Relaxed structures: amorphous SiO2/HfO2 with an oxide layer of 50% Sr and 50% U

Each slab has the added oxide between SiO2 below and HfO2 above. Learned potentials melted, quenched and relaxed it. DFT then relaxed only its middle, for up to 12 steps.

A slab (Hf24O112Si24Sr4U4), relaxed in r2SCAN:
168
Lattice="10.5 0 0 0 10.5 0 0 0 30" pbc="T T F"
O 2.17 0.05 5.346
O 9.89 1.242 5.305
O 4.675 0.869 5.371
O 7.197 1.579 5.548
O 4.207 8.718 5.707
O 5.341 3.475 5.826
Si 0.76 0.581 5.998
Si 3.661 10.243 5.976
Si 5.706 1.906 6.091
O 4.379 6.017 6.085
O 2.787 3.875 6.187
Si 8.631 1.666 6.298
Si 4.265 4.461 6.54
Si 4.683 7.5 6.698
O 0.191 9.733 6.705
O 1.183 1.843 6.923
O 8.65 3.185 6.887
O 0.354 4.46 6.856
O 6.298 7.531 6.959
Si 1.56 3.396 7.135
O 8.454 5.859 7.262
O 8.646 0.603 7.541
Si 9.352 4.511 7.491
O 3.704 10.429 7.601
O 5.608 1.663 7.708
Si 7.62 7.162 7.846
O 8.622 8.437 7.843
Si 9.533 9.768 7.848
O 3.813 7.754 8.054
O 4.452 4.374 8.164
Si 4.726 0.668 8.631
O 2.054 3.38 8.68
O 1.18 7.323 8.697
O 9.582 4.357 9.087
Si 2.76 7.448 9.195
O 10.36 9.737 9.259
O 3.554 1.414 9.429
O 7.218 6.991 9.403
Si 4.298 4.86 9.699
Si 0.759 8.504 9.797
O 5.633 10.476 9.781
Si 2.683 2.617 9.935
O 3.354 6.152 9.928
O 2.365 8.737 10.163
O 5.769 5.038 10.263
O 3.673 3.705 10.611
Si 9.446 4.358 10.703
Si 6.895 6.07 10.694
O 10.467 7.834 11.028
O 8.168 5.23 11.144
O 1.799 2.193 11.222
Si 5.895 0.412 11.387
O 7.387 1.123 11.41
O 9.307 2.895 11.355
O 0.18 5.173 11.357
O 4.703 1.416 11.858
O 6.43 6.92 11.978
Si 0.396 6.618 12.057
Si 8.462 1.919 12.355
O 1.961 6.61 12.435
O 5.945 9.701 12.417
U 3.031 2.191 12.925
Sr 8.148 8.871 13.129
O 9.384 0.888 13.188
O 2.008 0.318 13.332
O 3.12 4.287 13.295
O 10.021 7.048 13.34
O 7.591 2.776 13.449
Si 5.864 6.543 13.509
O 4.219 6.696 13.544
Si 2.818 5.837 13.59
O 6.158 4.97 13.767
Sr 4.216 9.158 14.123
O 4.036 1.912 14.428
O 1.259 2.437 14.401
Si 7.397 4.097 14.358
O 6.423 7.698 14.428
O 8.682 5.042 14.542
O 1.8 8.56 14.619
U 0.558 0.611 14.8
O 9.851 9.481 14.915
O 1.99 5.878 14.981
U 0.382 7.532 15.313
O 7.197 3.714 15.946
O 9.051 7.197 15.99
O 2.385 0.363 16.178
Sr 2.113 3.75 16.31
O 10.201 1.317 16.494
Hf 8.49 5.362 16.546
Sr 7.498 1.426 16.709
O 4.411 4.711 16.82
O 4.372 9.011 16.756
O 10.319 4.827 16.945
O 4.855 1.118 17.026
Si 3.696 10.482 16.989
O 0.75 8.309 17.093
O 6.853 5.88 17.854
O 8.676 0.095 18.498
U 5.258 4.728 18.465
O 6.425 2.841 18.559
O 1.149 3.058 18.59
O 9.045 3.092 18.683
O 1.268 6.379 18.746
O 9.191 6.472 18.707
O 4.104 6.616 18.742
O 3.47 10.278 18.662
O 3.839 3.056 18.762
Hf 4.896 8.489 18.802
O 6.115 10.137 18.793
Hf 10.328 1.352 18.892
Hf 10.476 4.727 19.03
Hf 0.093 8.072 18.991
O 0.714 10.032 18.978
Hf 5.083 1.372 19.128
O 6.578 8.021 19.878
Hf 7.702 10.077 20.122
Hf 7.754 3.012 20.231
O 6.558 4.82 20.21
Hf 2.631 6.46 20.239
Hf 7.816 6.503 20.169
Hf 2.469 3.072 20.266
Hf 2.251 10.103 20.33
O 1.279 1.402 20.47
O 1.409 8.19 20.514
O 6.589 1.328 20.561
O 1.362 4.756 20.571
O 9.075 8.36 20.556
O 3.892 8.481 20.573
O 3.808 1.29 20.721
O 9.137 1.333 20.656
O 3.888 4.813 20.662
O 9.11 4.769 20.679
O 2.736 3.067 22.337
O 7.987 3.061 22.334
O 2.729 6.576 22.341
O 7.981 6.571 22.334
O 2.727 10.074 22.338
O 7.978 10.072 22.332
O 0.015 3.069 22.526
O 5.264 3.069 22.526
O 0.007 6.571 22.533
O 5.256 6.572 22.535
O 0.005 10.072 22.532
O 5.255 10.07 22.534
Hf 4.143 1.321 22.821
Hf 9.393 1.321 22.818
Hf 4.147 4.818 22.822
Hf 9.399 4.816 22.817
Hf 4.141 8.322 22.827
Hf 9.392 8.322 22.819
Hf 1.48 3.069 23.92
Hf 6.732 3.066 23.917
Hf 1.478 6.571 23.923
Hf 6.731 6.569 23.919
Hf 1.476 10.072 23.923
Hf 6.728 10.069 23.919
O 0.329 1.324 24.348
O 2.771 1.321 24.295
O 5.581 1.322 24.347
O 8.021 1.316 24.292
O 0.335 4.818 24.346
O 2.775 4.82 24.291
O 5.587 4.817 24.347
O 8.026 4.815 24.285
O 0.329 8.321 24.346
O 2.77 8.326 24.299
O 5.582 8.32 24.349
O 8.022 8.321 24.289

A slab (Hf24O112Si24Sr4U4), relaxed in r2SCAN:
168
Lattice="10.5 0 0 0 10.5 0 0 0 30" pbc="T T F"
O 2.688 8.373 5.368
O 5.634 8.903 5.408
O 8.114 7.74 5.465
O 8.917 5.226 5.701
O 0.233 7.231 5.69
O 9.83 2.774 5.913
O 2.514 5.866 6.038
O 7.098 3.295 6.117
Si 9.237 6.753 6.128
Si 4.132 8.754 6.07
O 1.936 1.716 6.189
Si 1.753 7.309 6.216
Si 7.04 8.724 6.212
O 4.581 2.198 6.378
Si 8.638 3.799 6.414
O 4.945 4.82 6.359
O 7.721 10.191 6.431
Si 0.407 1.832 6.74
O 3.812 10.216 6.678
O 10.269 0.332 6.785
Si 5.612 3.394 6.782
Si 3.354 1.25 6.89
Si 3.883 5.871 6.933
O 4.424 7.41 6.958
Si 8.854 0.055 7.544
O 6.888 8.104 7.734
O 9.16 6.843 7.751
O 1.863 7.658 7.835
O 8.757 3.938 8.041
O 0.353 2.418 8.278
O 8.46 1.379 8.394
O 5.71 3.415 8.386
O 3.043 1.366 8.458
O 3.432 5.638 8.488
Si 8.254 7.881 8.606
O 9.001 9.326 8.588
Si 9.342 2.672 8.872
Si 2.546 6.866 9.113
O 6.269 0.97 9.72
Si 5.685 2.518 9.763
O 3.419 7.983 9.946
Si 2.851 1.488 10.053
O 1.362 6.545 10.12
O 7.993 7.256 10.054
O 4.222 2.262 10.462
O 9.509 2.681 10.467
O 2.548 10.488 10.596
O 1.669 2.364 10.741
O 6.639 3.267 10.857
O 4.393 4.884 10.866
Si 3.426 9.185 11.031
Si 6.249 0.084 11.101
O 4.894 9.772 11.16
Si 0.349 3.072 11.307
O 0.378 4.653 11.265
O 7.352 9.412 11.283
Si 7.254 7.777 11.402
Si 1.137 6.022 11.624
O 5.809 7.12 11.632
O 6.344 1.124 12.346
Si 6.647 2.719 12.402
U 4.602 5.515 12.496
O 2.482 5.769 12.462
O 0.163 7.015 12.452
O 2.998 8.672 12.506
O 8.058 7.309 12.732
O 0.124 2.77 12.905
O 8.057 2.856 13.152
O 5.611 3.617 13.245
Si 9.419 6.742 13.457
O 9.283 5.117 13.562
Si 9.383 3.526 13.736
Si 3.103 8.858 14.133
O 4.986 6.215 14.212
O 2.399 10.206 14.72
O 2.404 7.53 14.789
O 4.612 8.949 14.754
O 3.252 4.188 14.899
O 9.385 7.473 14.862
Sr 1.734 2.178 14.998
Sr 6.814 7.829 15.14
O 9.671 3.148 15.251
O 5.206 1.032 15.589
Sr 5.49 3.434 15.793
Hf 3.25 5.904 15.763
O 10 0.465 16.025
Sr 0.553 8.594 16.112
U 4.232 10.332 16.573
O 7.375 5.536 16.723
O 7.422 2.041 16.884
O 3.026 1.568 16.968
U 9.337 1.952 17.046
O 4.81 5.649 17.024
O 1.736 5.726 16.968
O 6.29 9.259 16.979
O 2.885 9.092 17.182
O 0.646 2.653 17.39
U 6.592 5.666 18.398
O 5.705 3.624 18.588
O 0.653 0.186 18.711
O 8.513 3.529 18.671
O 5.688 7.473 18.715
O 8.214 7.467 18.692
O 0.542 7.555 18.699
O 8.409 0.44 18.776
O 5.787 0.505 18.781
Hf 1.993 1.894 18.812
O 2.799 3.845 18.905
Hf 1.885 5.754 18.914
Hf 6.962 9.178 18.88
O 3.19 0.222 19.038
O 3.076 7.363 19.029
Hf 6.965 2.093 19.2
Hf 1.852 9.071 19.289
O 0.274 5.399 20.041
O 0.295 2.243 20.128
O 5.587 5.545 20.231
Hf 9.566 7.361 20.204
Hf 9.767 0.314 20.329
Hf 4.285 3.809 20.322
Hf 9.544 3.856 20.397
Hf 4.484 7.379 20.416
Hf 4.546 0.379 20.462
O 5.65 9.129 20.51
O 5.593 2.182 20.698
O 0.363 9.089 20.692
O 8.356 9.134 20.704
O 3.062 2.079 20.768
O 8.287 2.072 20.843
O 3.124 5.572 20.827
O 8.356 5.605 20.776
O 3.132 9.064 20.905
O 4.238 0.338 22.482
O 9.487 0.34 22.481
O 4.233 3.848 22.48
O 9.484 3.84 22.482
O 4.239 7.34 22.48
O 9.488 7.343 22.479
O 1.711 0.342 22.677
O 6.961 0.341 22.673
O 1.708 3.841 22.677
O 6.958 3.842 22.676
O 1.714 7.344 22.671
O 6.963 7.343 22.679
Hf 2.824 2.092 22.966
Hf 8.075 2.092 22.965
Hf 2.827 5.593 22.963
Hf 8.075 5.592 22.965
Hf 2.83 9.093 22.965
Hf 8.08 9.092 22.966
Hf 0.242 0.339 24.065
Hf 5.495 0.34 24.064
Hf 0.238 3.84 24.065
Hf 5.487 3.842 24.063
Hf 0.245 7.342 24.061
Hf 5.492 7.342 24.065
O 4.198 2.097 24.434
O 9.447 2.093 24.438
O 4.195 5.595 24.44
O 9.448 5.595 24.436
O 4.203 9.091 24.439
O 9.454 9.093 24.439
O 1.388 2.091 24.492
O 6.638 2.09 24.488
O 1.389 5.592 24.487
O 6.637 5.591 24.49
O 1.395 9.09 24.488
O 6.644 9.093 24.491

A slab (Hf24O112Si24Sr4U4), relaxed in r2SCAN:
168
Lattice="10.5 0 0 0 10.5 0 0 0 30" pbc="T T F"
O 8.064 9.692 5.322
O 6.904 7.275 5.564
O 8.141 2.042 5.764
O 1.685 6.778 5.833
O 9.667 7.594 5.838
O 1.143 9.414 5.827
O 4.306 6.373 5.96
Si 8.178 8.204 6.028
O 1.596 1.596 6.141
O 2.412 4.269 6.201
Si 8.206 0.493 6.317
Si 0.683 7.931 6.361
O 10.346 3.455 6.516
Si 2.838 5.842 6.487
Si 5.647 7.048 6.616
Si 0.858 0.258 6.709
O 9.749 0.4 6.832
Si 1.409 3.101 6.774
Si 8.802 3.103 6.84
O 8.108 4.556 7.015
O 5.395 8.51 7.345
O 6.993 0.261 7.412
O 7.948 8.412 7.648
O 6.148 6.028 7.764
O 0.767 7.976 7.992
O 2.857 6.079 8.081
Si 6.639 9.309 8.081
O 8.52 2.298 8.237
O 1.36 10.481 8.232
Si 7.375 5.182 8.332
O 1.627 2.932 8.361
Si 0.899 9.18 9.082
O 8.382 6.079 9.229
O 6.852 3.969 9.266
Si 3.468 5.598 9.506
O 3.56 4.001 9.62
Si 7.898 2.78 9.676
O 6.494 9.42 9.669
Si 2.291 2.966 9.821
O 9.99 9.554 9.805
O 4.902 6.252 9.963
O 1.852 8.774 10.284
O 2.702 1.69 10.615
O 7.136 1.744 10.642
O 9.128 3.288 10.591
O 2.465 6.055 10.7
O 4.14 9.548 10.724
O 1.185 3.731 10.837
Si 8.472 6.351 10.825
O 8.461 7.93 11.146
Si 5.675 9.332 11.061
Si 9.405 9.24 11.266
O 9.812 5.645 11.392
Si 5.637 6.362 11.411
Si 10.232 4.068 11.457
O 7.113 5.714 11.499
Si 2.813 9.126 11.506
O 5.83 7.907 11.792
O 8.718 0.075 11.886
Si 7.352 0.977 12.073
O 6.129 10.426 12.143
Si 2.961 6.211 12.222
O 0.065 8.787 12.304
O 4.551 5.723 12.466
O 2.983 7.806 12.46
O 2.46 10.242 12.635
Sr 2.353 2.369 12.826
O 10.296 3.624 13.028
O 2.22 5.308 13.314
O 7.379 1.825 13.449
Si 10.422 8.387 13.87
O 10.01 6.838 14.082
O 4.455 2.682 14.292
Si 2.256 9.966 14.255
O 1.367 8.649 14.543
O 9.328 9.403 14.491
O 1.529 0.821 14.703
Sr 9.61 1.611 14.751
U 0.452 5.078 14.767
O 3.688 9.761 14.972
Sr 4.075 5.495 15.222
U 5.992 2.515 15.333
O 1.201 3.361 15.285
O 6.464 4.607 15.335
O 6.928 9.992 15.837
O 1.712 5.89 15.909
O 9.331 4.639 16.06
O 7.532 2.351 16.247
O 7.326 7.346 16.328
O 4.509 7.503 16.543
U 8.547 9.075 16.48
Sr 2.53 1.903 16.695
U 4.863 9.307 16.696
O 4.915 0.783 16.821
O 4.572 3.582 16.814
Hf 7.635 5.484 16.76
O 9.658 0.318 16.904
O 9.939 7.792 16.907
O 3.446 9.741 18.28
O 6.324 5.275 18.37
O 0.919 2.298 18.626
O 8.805 5.689 18.556
O 6.064 9.46 18.578
O 8.702 9.171 18.673
O 8.935 2.366 18.788
Hf 4.957 3.806 18.835
O 0.83 5.767 18.848
O 3.607 2.158 18.856
O 6.157 2.164 18.875
O 0.749 9.278 18.858
Hf 9.994 0.529 18.973
Hf 10.114 7.496 19.029
Hf 10.076 4.035 19.147
Hf 4.822 0.565 19.227
O 3.367 4.35 19.939
O 3.278 7.514 20.019
Hf 7.345 5.776 20.23
Hf 2.262 9.209 20.181
Hf 2.148 2.22 20.274
Hf 7.564 2.272 20.312
Hf 2.215 5.918 20.318
Hf 7.32 9.13 20.257
O 8.564 0.446 20.407
O 8.634 7.431 20.411
O 3.348 0.419 20.618
O 8.641 4.103 20.562
O 0.805 0.646 20.662
O 0.859 3.915 20.733
O 6.075 4.023 20.695
O 6.165 7.453 20.721
O 6.098 0.42 20.789
O 0.818 7.551 20.754
O 7.25 2.25 22.393
O 1.994 2.253 22.385
O 1.999 5.749 22.385
O 7.25 5.743 22.39
O 1.994 9.247 22.384
O 7.244 9.253 22.392
O 4.72 2.249 22.578
O 9.97 2.253 22.589
O 4.723 5.749 22.587
O 9.971 5.753 22.582
O 9.964 9.25 22.577
O 4.718 9.252 22.587
Hf 0.58 0.499 22.865
Hf 5.835 0.502 22.876
Hf 0.585 4.004 22.87
Hf 5.837 3.999 22.873
Hf 0.584 7.503 22.867
Hf 5.833 7.501 22.873
Hf 3.247 2.249 23.969
Hf 8.498 2.251 23.98
Hf 3.247 5.748 23.973
Hf 8.5 5.75 23.975
Hf 3.244 9.249 23.972
Hf 8.498 9.249 23.974
O 1.948 0.499 24.338
O 1.949 4.005 24.348
O 1.951 7.502 24.342
O 7.204 7.499 24.343
O 4.389 0.504 24.397
O 7.201 0.504 24.352
O 9.643 0.495 24.393
O 4.391 3.995 24.392
O 7.201 3.999 24.351
O 9.645 4.005 24.398
O 4.392 7.499 24.398
O 9.646 7.502 24.395

A slab (Hf24O112Si24Sr4U4), relaxed in r2SCAN:
168
Lattice="10.5 0 0 0 10.5 0 0 0 30" pbc="T T F"
O 3.106 8.949 5.387
O 0.48 10.253 5.416
O 5.95 8.423 5.538
O 4.925 0.256 5.867
O 8.492 9.428 5.974
O 8.967 1.576 6.116
Si 4.584 9.181 6.065
Si 1.683 9.349 6.11
O 7.892 6.78 6.213
Si 9.61 0.079 6.294
Si 7.364 8.308 6.382
O 0.907 7.991 6.503
O 6.48 2.259 6.63
O 8.209 4.13 6.806
O 10.202 5.732 6.925
Si 8.014 2.541 7.038
Si 5.309 1.259 7.071
Si 8.597 5.654 7.157
O 3.987 2.076 7.44
O 2.145 10.183 7.422
Si 0.682 6.831 7.581
O 4.511 8.769 7.659
O 10.131 0.107 7.852
O 2.105 6.207 7.953
O 7.072 8.589 7.965
O 5.833 0.377 8.334
Si 1.116 0.447 8.415
O 1.533 2.036 8.4
O 8.243 2.182 8.61
Si 3.064 2.583 8.638
Si 5.747 9.278 8.604
O 3.358 4.165 8.706
O 8.265 6.064 8.707
O 0.012 7.313 8.986
Si 2.675 5.5 9.273
Si 9.146 6.946 9.835
O 3.665 2.008 10.033
O 1.248 10.466 9.955
Si 7.756 1.819 10.118
O 6.251 2.48 10.142
O 3.535 6.527 10.107
O 5.899 8.98 10.149
O 1.508 4.937 10.311
O 8.431 8.327 10.329
O 7.73 0.274 10.563
Si 4.951 2.058 10.989
O 1.358 2.35 11.047
Si 7.294 9.257 10.959
O 9.342 6.115 11.164
O 8.513 2.633 11.295
O 3.741 8.735 11.323
Si 1.207 0.766 11.37
Si 4.201 7.157 11.441
Si 1.407 3.869 11.539
O 5.004 0.588 11.632
Sr 7.262 4.915 11.635
O 5.667 6.63 11.573
O 10.283 0.639 12.095
O 4.986 3.13 12.206
Si 3.891 10.057 12.195
O 2.44 0.252 12.311
O 0.067 4.127 12.405
O 2.683 4.175 12.488
O 6.938 9.101 12.555
O 3.368 6.839 12.869
Sr 0.567 6.501 12.991
O 9.67 8.583 13.135
U 9.575 2.328 13.244
Si 3.96 3.668 13.374
O 4.523 9.703 13.677
O 8.139 3.932 13.751
O 0.887 2.167 13.851
Si 6.021 8.977 13.919
O 4.757 4.944 14.004
Si 4.3 6.495 14.194
O 5.651 7.425 14.269
O 8.98 0.545 14.394
O 3.542 2.613 14.486
O 1.23 4.904 14.906
O 8.915 6.552 14.896
U 9.298 8.954 14.87
O 6.76 9.702 15.15
O 0.736 8.039 15.281
O 9.575 2.934 15.497
O 3.415 6.712 15.493
U 8.464 4.841 15.706
Sr 4.013 0.554 15.825
U 1.548 3.304 15.801
Sr 7.878 1.314 16.448
O 1.842 1.604 16.409
O 7.013 3.897 16.524
Hf 2.018 7.427 16.677
O 9.35 9.432 16.674
O 3.102 4.165 16.777
O 10.093 4.953 16.947
O 3.094 9.062 16.901
O 4.351 0.662 18.336
O 1.824 6.02 18.319
O 1.099 8.373 18.394
O 8.679 0.661 18.517
O 4.903 3.21 18.57
O 8.336 3.208 18.61
O 1.253 3.334 18.577
O 8.175 5.762 18.551
O 4.89 5.732 18.656
O 1.255 0.357 18.759
Hf 3.185 4.374 18.778
Hf 3.029 9.705 18.831
Hf 6.559 4.313 18.938
Hf 9.982 4.319 18.89
Hf 9.994 9.653 18.933
O 5.131 8.732 18.983
O 7.943 8.709 18.966
Si 6.537 9.161 19.668
Hf 4.741 1.728 20.021
Hf 8.398 1.75 20.142
Hf 1.335 1.803 20.148
Hf 1.327 7.005 20.057
Hf 4.741 6.968 20.194
Hf 8.306 6.953 20.17
O 3.012 8.134 20.198
O 6.575 2.725 20.329
O 3.076 2.881 20.273
O 10.031 8.077 20.287
O 6.535 0.122 20.403
O 10.078 2.847 20.41
O 10.128 5.586 20.465
O 10.006 0.272 20.643
O 3.105 0.352 20.616
O 6.6 5.489 20.613
O 3.041 5.606 20.579
O 6.549 7.986 20.812
O 1.314 1.415 22.249
O 4.815 1.415 22.252
O 8.315 1.416 22.252
O 1.316 6.667 22.258
O 4.815 6.663 22.255
O 8.318 6.667 22.255
O 1.318 4.14 22.447
O 4.817 4.136 22.449
O 4.818 9.386 22.447
O 8.316 9.388 22.449
O 8.318 4.14 22.452
O 1.318 9.388 22.45
Hf 3.069 0.001 22.732
Hf 6.568 0.003 22.735
Hf 10.066 0.003 22.733
Hf 3.068 5.254 22.738
Hf 6.568 5.252 22.737
Hf 10.067 5.255 22.74
Hf 1.317 2.665 23.835
Hf 4.816 2.664 23.838
Hf 8.317 2.665 23.838
Hf 1.316 7.917 23.843
Hf 4.817 7.916 23.839
Hf 8.316 7.916 23.84
O 3.067 1.369 24.203
O 6.568 1.369 24.209
O 10.067 1.37 24.205
O 3.068 6.62 24.211
O 6.567 6.62 24.208
O 10.066 6.621 24.213
O 3.067 3.811 24.263
O 6.566 3.81 24.264
O 10.07 3.81 24.262
O 3.068 9.062 24.263
O 6.565 9.061 24.263
O 10.066 9.064 24.262

A slab (Hf24O112Si24Sr4U4), relaxed in r2SCAN:
168
Lattice="10.5 0 0 0 10.5 0 0 0 30" pbc="T T F"
O 5.563 3.87 5.378
O 8.309 4.967 5.392
O 2.836 3.386 5.612
O 0.028 6.51 5.652
O 0.514 9.245 5.767
O 0.252 3.848 5.875
O 1.137 1.319 6.07
Si 7.028 4.199 6.08
Si 9.777 5.136 6.114
O 6.629 0.207 6.272
O 9.182 0.542 6.291
O 7.637 2.713 6.288
Si 1.472 2.885 6.348
Si 4.324 3.213 6.254
O 4.456 1.588 6.383
O 4.326 9.26 6.431
Si 0.607 7.782 6.482
Si 0.201 0.11 6.603
Si 5.103 0.162 6.824
Si 7.81 1.194 6.788
O 2.194 7.564 6.8
O 6.644 5.121 7.375
Si 3.623 8.075 7.37
O 4.559 6.758 7.584
O 4.365 4.037 7.677
O 9.522 5.233 7.701
O 10.154 7.907 7.805
O 1.792 2.909 7.94
Si 5.218 5.362 8.143
O 0.399 10.289 8.224
O 5.194 0.178 8.432
O 7.838 1.337 8.39
O 3.38 8.829 8.796
Si 10.381 8.952 9.037
Si 9.518 4.903 9.268
O 10.268 1.948 9.405
Si 1.083 2.906 9.383
Si 4.617 9.607 9.543
Si 8.654 2.099 9.553
O 8.424 3.723 9.623
O 0.501 4.381 9.627
O 5.407 5.655 9.727
O 8.995 9.383 9.77
O 5.612 8.37 9.971
O 9.394 6.24 10.172
O 0.75 8.19 10.165
O 2.126 2.582 10.57
O 8.171 1.229 10.832
Si 5.541 6.931 10.751
O 4.184 10.458 10.838
Si 0.054 7 11.044
Si 8.631 10.186 11.129
O 1.193 6.022 11.576
O 6.953 6.714 11.6
O 4.405 6.934 11.89
O 7.547 9.384 12.006
O 10.005 10.336 12.013
Si 2.036 2.617 12.192
Si 4.311 0.367 12.407
O 9.819 7.629 12.357
O 0.505 2.187 12.559
O 5.769 1.059 12.682
O 3.208 1.59 12.718
O 2.33 4.11 12.83
Si 1.36 5.462 13.102
Si 10.108 0.968 13.156
U 7.859 7.629 13.173
O 4.005 9.552 13.308
O 8.597 1.52 13.495
Hf 4.037 7.513 13.746
Si 6.933 1.468 13.776
O 10.484 5.218 13.856
O 2.169 6.709 13.851
O 6.084 7.725 14.198
O 6.657 2.933 14.319
O 0.318 0.36 14.479
O 8.66 8.595 14.482
Sr 0.516 8.38 14.846
O 6.781 0.244 14.861
O 1.673 2.655 14.873
Sr 4.298 3.391 14.866
O 4.563 5.785 14.905
Sr 9.01 3.712 14.996
O 4.016 0.75 15.511
O 7.736 6.165 15.672
O 4.195 8.252 15.874
U 1.589 1.316 16.105
Hf 5.744 6.569 16.241
U 5.343 10.075 16.175
O 1.913 9.961 16.391
O 9.717 7.592 16.839
O 6.573 8.631 16.769
O 10.191 2.202 16.864
Si 8.781 6.27 16.933
O 3.001 2.71 16.989
O 6.099 4.402 16.98
O 9.508 4.859 17.123
O 6.024 1.587 17.216
O 5.049 6.916 18.192
O 7.93 6.641 18.346
Sr 2.837 8.344 18.251
U 6.067 3.106 18.477
O 4.927 9.723 18.489
Hf 10.026 3.227 18.574
O 0.716 9.685 18.647
O 1.107 4.495 18.695
O 4.426 4.493 18.739
O 0.993 7.062 18.682
O 8.128 9.403 18.792
Hf 2.758 3.339 18.863
O 8.031 3.774 18.888
Hf 9.896 8.195 18.864
Hf 6.434 8.255 18.952
O 1.357 1.911 19.055
O 4.171 1.995 19.413
O 9.554 1.552 19.835
O 6.556 1.519 19.908
Hf 0.889 0.347 20.185
Hf 4.69 0.307 20.215
Hf 8.113 0.291 20.248
Hf 8.085 5.471 20.235
Hf 1.11 5.819 20.244
Hf 4.607 5.814 20.24
O 2.958 6.874 20.325
O 9.655 6.845 20.383
O 6.41 6.875 20.434
O 2.818 10.02 20.541
O 6.267 4.336 20.632
O 9.844 4.329 20.649
O 2.784 4.33 20.738
O 6.308 9.538 20.693
O 9.806 9.573 20.752
O 1.06 0.257 22.342
O 4.565 0.255 22.341
O 8.064 0.258 22.342
O 1.069 5.507 22.355
O 4.568 5.506 22.355
O 8.071 5.512 22.361
O 1.064 2.981 22.546
O 4.567 2.98 22.543
O 8.067 2.984 22.55
O 1.069 8.227 22.538
O 4.567 8.225 22.539
O 8.068 8.23 22.547
Hf 2.817 4.095 22.835
Hf 6.317 4.098 22.84
Hf 9.817 4.098 22.843
Hf 2.818 9.344 22.821
Hf 6.316 9.343 22.825
Hf 9.819 9.346 22.823
Hf 1.064 1.505 23.929
Hf 4.565 1.505 23.928
Hf 8.064 1.506 23.931
Hf 1.07 6.761 23.937
Hf 4.568 6.759 23.938
Hf 8.07 6.762 23.943
O 2.815 0.212 24.293
O 6.314 0.211 24.298
O 9.812 0.211 24.298
O 2.82 5.464 24.31
O 6.318 5.464 24.315
O 9.825 5.465 24.318
O 2.815 2.653 24.359
O 6.314 2.653 24.362
O 9.815 2.652 24.364
O 2.818 7.909 24.358
O 6.316 7.907 24.359
O 9.822 7.908 24.357
